Relaxed structures: W(110) on In2O3(0001) (corundum structure)

The metal film is strained to fit the substrate, and the learned potential PET-MAD placed it. DFT then relaxed the substrate's upper half and the film's two nearest planes, with the rest of the film rigid.

The substrate's slab alone (32 In and 48 O atoms), relaxed in r2SCAN+rVV10:
80
Lattice="5.4973 0 0 0 19.0431 0 0 0 27.4819" pbc="T T F"
In 2.747 1.589 5.5
In 5.496 6.35 5.5
In 2.747 11.11 5.5
In 5.496 15.871 5.5
O 0.769 1.693 5.641
O 3.828 3.248 5.644
O 0.897 4.583 5.643
O 3.518 6.454 5.641
O 1.079 8.009 5.644
O 3.646 9.344 5.643
O 0.769 11.215 5.641
O 3.828 12.77 5.644
O 0.897 14.105 5.643
O 3.518 15.975 5.641
O 1.079 17.53 5.644
O 3.646 18.866 5.643
In 0 0.001 6.588
In 2.748 4.762 6.588
In 0 9.523 6.588
In 2.748 14.283 6.588
In 0 3.174 7.047
In 2.749 7.935 7.047
In 0 12.696 7.047
In 2.748 17.457 7.047
O 1.664 0.003 8.082
O 4.664 1.441 8.082
O 1.918 3.316 8.079
O 4.413 4.763 8.082
O 1.915 6.201 8.082
O 4.667 8.077 8.079
O 1.664 9.524 8.082
O 4.664 10.962 8.082
O 1.918 12.838 8.079
O 4.413 14.285 8.082
O 1.915 15.723 8.082
O 4.667 17.598 8.079
In 2.749 1.587 8.978
In 0 6.348 8.978
In 2.749 11.108 8.978
In 0 15.869 8.978
In 0 0 9.604
In 2.761 4.761 9.608
In 5.489 9.515 9.634
In 2.738 14.288 9.602
O 3.595 0.142 10.532
O 1.091 1.566 10.533
O 3.588 3.034 10.53
O 0.846 4.888 10.506
O 0.826 7.789 10.544
O 1.049 11.129 10.514
O 3.546 12.561 10.545
O 0.83 14.432 10.53
O 3.817 15.861 10.536
O 0.825 17.323 10.533
O 3.836 6.345 10.552
O 3.594 9.663 10.558
In 0.023 3.152 11.555
In 2.722 7.915 11.582
In 5.453 12.71 11.558
In 2.747 17.462 11.56
In 2.768 1.582 12.028
In 0.052 6.305 12.011
In 2.616 11.155 12.014
In 5.491 15.879 12.022
O 4.62 1.755 12.958
O 1.696 3.099 12.952
O 4.777 4.611 12.953
O 1.883 6.486 12.953
O 4.544 11.396 13.025
O 1.606 12.687 12.959
O 4.706 14.196 12.954
O 1.835 16.076 12.964
O 4.411 17.385 12.961
O 1.992 18.939 12.963
In 2.808 4.741 13.091
O 2.375 9.419 13.09
In 2.735 14.312 13.073
In 0.014 19.031 13.087
O 4.451 7.596 13.151
In 4.591 9.494 13.42

The substrate's slab alone (32 In and 48 O atoms), relaxed in r2SCAN+rVV10:
80
Lattice="5.4973 0 0 0 19.0431 0 0 0 27.4819" pbc="T T F"
In 2.747 1.589 5.5
In 5.496 6.35 5.5
In 2.747 11.11 5.5
In 5.496 15.871 5.5
O 0.769 1.693 5.641
O 3.828 3.248 5.644
O 0.897 4.583 5.643
O 3.518 6.454 5.641
O 1.079 8.009 5.644
O 3.646 9.344 5.643
O 0.769 11.215 5.641
O 3.828 12.77 5.644
O 0.897 14.105 5.643
O 3.518 15.975 5.641
O 1.079 17.53 5.644
O 3.646 18.866 5.643
In 0 0.001 6.588
In 2.748 4.762 6.588
In 0 9.523 6.588
In 2.748 14.283 6.588
In 0 3.174 7.047
In 2.749 7.935 7.047
In 0 12.696 7.047
In 2.748 17.457 7.047
O 1.664 0.003 8.082
O 4.664 1.441 8.082
O 1.918 3.316 8.079
O 4.413 4.763 8.082
O 1.915 6.201 8.082
O 4.667 8.077 8.079
O 1.664 9.524 8.082
O 4.664 10.962 8.082
O 1.918 12.838 8.079
O 4.413 14.285 8.082
O 1.915 15.723 8.082
O 4.667 17.598 8.079
In 2.749 1.587 8.978
In 0 6.348 8.978
In 2.749 11.108 8.978
In 0 15.869 8.978
In 5.497 -0.001 9.599
In 2.748 4.76 9.599
In 5.497 9.521 9.599
In 2.748 14.281 9.599
O 3.593 0.143 10.532
O 1.077 1.575 10.532
O 3.573 3.038 10.533
O 0.844 4.904 10.532
O 3.825 6.336 10.532
O 0.824 7.799 10.533
O 3.593 9.665 10.532
O 1.077 11.097 10.532
O 3.573 12.56 10.533
O 0.844 14.425 10.532
O 3.825 15.857 10.532
O 0.824 17.32 10.533
In 5.496 3.172 11.558
In 2.747 7.932 11.558
In 5.496 12.693 11.558
In 2.747 17.454 11.558
In 2.747 1.584 12.024
In 5.495 6.345 12.024
In 2.747 11.106 12.024
In 5.495 15.867 12.024
O 4.599 1.765 12.953
O 1.664 3.098 12.954
O 4.726 4.651 12.953
O 1.85 6.526 12.953
O 4.412 7.858 12.954
O 1.977 9.412 12.953
O 4.599 11.287 12.953
O 1.664 12.619 12.954
O 4.726 14.172 12.953
O 1.85 16.047 12.953
O 4.412 17.38 12.954
O 1.977 18.933 12.953
In 2.746 4.758 13.069
In 5.495 9.519 13.069
In 2.746 14.28 13.069
In 5.495 19.04 13.069

The strained film alone (56 W atoms), relaxed in r2SCAN+rVV10:
56
Lattice="5.4973 0 0 0 19.0431 0 0 0 27.4819" pbc="T T F"
W 2.721 1.413 15.587
W 5.469 1.413 15.587
W 1.935 4.133 15.587
W 4.684 4.133 15.587
W 1.15 6.854 15.587
W 3.899 6.854 15.587
W 0.365 9.574 15.587
W 3.113 9.574 15.587
W 2.328 12.295 15.587
W 5.077 12.295 15.587
W 1.543 15.015 15.587
W 4.291 15.015 15.587
W 0.757 17.736 15.587
W 3.506 17.736 15.587
W 1.739 0.054 17.69
W 4.487 0.054 17.69
W 0.954 2.774 17.69
W 3.702 2.774 17.69
W 0.168 5.495 17.69
W 2.917 5.495 17.69
W 2.131 8.215 17.69
W 4.88 8.215 17.69
W 1.346 10.936 17.69
W 4.095 10.936 17.69
W 0.561 13.656 17.69
W 3.309 13.656 17.69
W 2.524 16.377 17.69
W 5.273 16.377 17.69
W 2.718 1.412 19.883
W 5.467 1.412 19.883
W 1.933 4.133 19.883
W 4.681 4.133 19.883
W 1.147 6.853 19.883
W 3.896 6.853 19.883
W 0.362 9.574 19.883
W 3.111 9.574 19.883
W 2.325 12.294 19.883
W 5.074 12.294 19.883
W 1.54 15.015 19.883
W 4.289 15.015 19.883
W 0.755 17.735 19.883
W 3.503 17.735 19.883
W 1.736 0.052 22.118
W 4.485 0.052 22.118
W 0.951 2.773 22.118
W 3.7 2.773 22.118
W 0.166 5.493 22.118
W 2.914 5.493 22.118
W 2.129 8.213 22.118
W 4.878 8.213 22.118
W 1.344 10.934 22.118
W 4.092 10.934 22.118
W 0.558 13.654 22.118
W 3.307 13.654 22.118
W 2.522 16.375 22.118
W 5.27 16.375 22.118
